Relaxed surfaces of LiBr (Fm-3m)

Miller indices refer to the conventional cell with roughly a = 5.5 Å. A slab's termination, or an adsorbate's site, needn't be the most stable one. Unless it was free, the lattice is the bulk crystal's, which may come from another functional.

A (100) slab (6 Br and 6 Li atoms), relaxed in r2SCAN:
12
Lattice="3.875 0 0 0 3.875 0 0 0 27.7602" pbc="T T F"
Br 1.937 1.937 6.96
Li 0 0 7.196
Li 1.937 1.937 9.662
Br 0 0 9.777
Li 0 0 12.543
Br 1.937 1.937 12.499
Li 1.937 1.937 15.217
Br 0 0 15.261
Br 1.937 1.937 17.983
Li 0 0 18.099
Li 1.937 1.937 20.564
Br 0 0 20.8

A (110) slab (16 Br and 16 Li atoms), relaxed in r2SCAN:
32
Lattice="5.4801 0 0 0 7.75 0 0 0 29.56" pbc="T T F"
Br 2.74 0 7.078
Li 0 0 7.427
Li 2.74 1.705 9.047
Br 0 1.949 8.98
Br 0 5.801 8.98
Li 2.74 6.045 9.047
Li 0 3.875 10.844
Br 2.74 3.875 10.793
Li 0 0 10.883
Br 2.74 0 10.999
Br 0 1.947 12.842
Br 0 5.803 12.842
Li 2.74 1.998 12.853
Li 2.74 5.752 12.853
Li 0 0 14.773
Br 2.74 0 14.801
Li 0 3.875 14.787
Br 2.74 3.875 14.759
Br 0 1.928 16.718
Li 2.74 1.877 16.707
Br 0 5.822 16.718
Li 2.74 5.873 16.707
Br 2.74 3.875 18.561
Li 0 0 18.716
Li 0 3.875 18.677
Br 2.74 0 18.767
Li 2.74 2.17 20.513
Li 2.74 5.58 20.513
Br 0 1.926 20.58
Br 0 5.824 20.58
Li 0 3.875 22.133
Br 2.74 3.875 22.482

A (210) slab (13 Br and 13 Li atoms), relaxed in r2SCAN:
26
Lattice="5.4801 0 0 -2.74 6.1269 0 0 0 28.7646" pbc="T T F"
Br 2.74 0.151 6.969
Li 0 0.217 7.335
Br 0 2.511 8.279
Li 2.74 2.28 8.41
Li 0 4.974 9.252
Br 2.74 4.869 9.406
Br 2.74 1.2 10.744
Li 0 1.31 10.708
Br 0 3.678 11.941
Li 2.74 3.681 11.959
Br 2.74 6.118 13.141
Li 0 6.098 13.177
Li 0 2.451 14.382
Br 2.74 2.451 14.382
Br 0 4.911 15.624
Li 2.74 4.93 15.587
Br 0 1.223 16.823
Li 2.74 1.221 16.805
Br 2.74 3.701 18.02
Li 0 3.592 18.056
Br 2.74 0.033 19.359
Li 2.74 6.054 19.513
Li 2.74 2.621 20.354
Br 0 2.391 20.485
Li 0 4.684 21.43
Br 2.74 4.75 21.796

A (311) slab (18 Br and 18 Li atoms), relaxed in r2SCAN:
36
Lattice="6.7117 0 0 2.2372 7.42 0 0 0 28.9307" pbc="T T F"
Br 7.164 3.919 6.942
Li 1.379 1.901 8.095
Li 2.364 5.064 8.074
Br 4.38 6.773 8.492
Br 3.597 2.939 8.754
Li 5.789 4.415 9.003
Li 4.418 0.68 9.736
Br 6.78 1.99 10.331
Br 7.8 5.768 10.251
Li 3.391 7.041 11.048
Li 2.339 3.353 11.188
Br 3.362 0.986 12.033
Br 4.472 4.743 11.996
Li 5.616 2.393 12.836
Li 6.7 6.036 12.838
Br 1.122 3.715 13.607
Br 8.941 7.418 13.629
Li 2.237 1.349 14.465
Li 3.356 5.059 14.465
Br 4.482 2.7 15.302
Br 5.59 6.403 15.324
Li 5.57 0.305 16.094
Li 6.723 4.082 16.092
Br 1.113 1.713 16.898
Br 2.24 5.375 16.934
Li 4.373 6.765 17.743
Li 3.321 3.077 17.883
Br 4.406 0.708 18.599
Br 5.623 4.35 18.68
Li 6.768 2.018 19.195
Li 7.634 5.703 19.927
Br 3.115 7.179 20.177
Br 2.332 3.345 20.439
Li 3.095 0.797 20.836
Li 4.348 5.054 20.857
Br 6.259 6.199 21.988
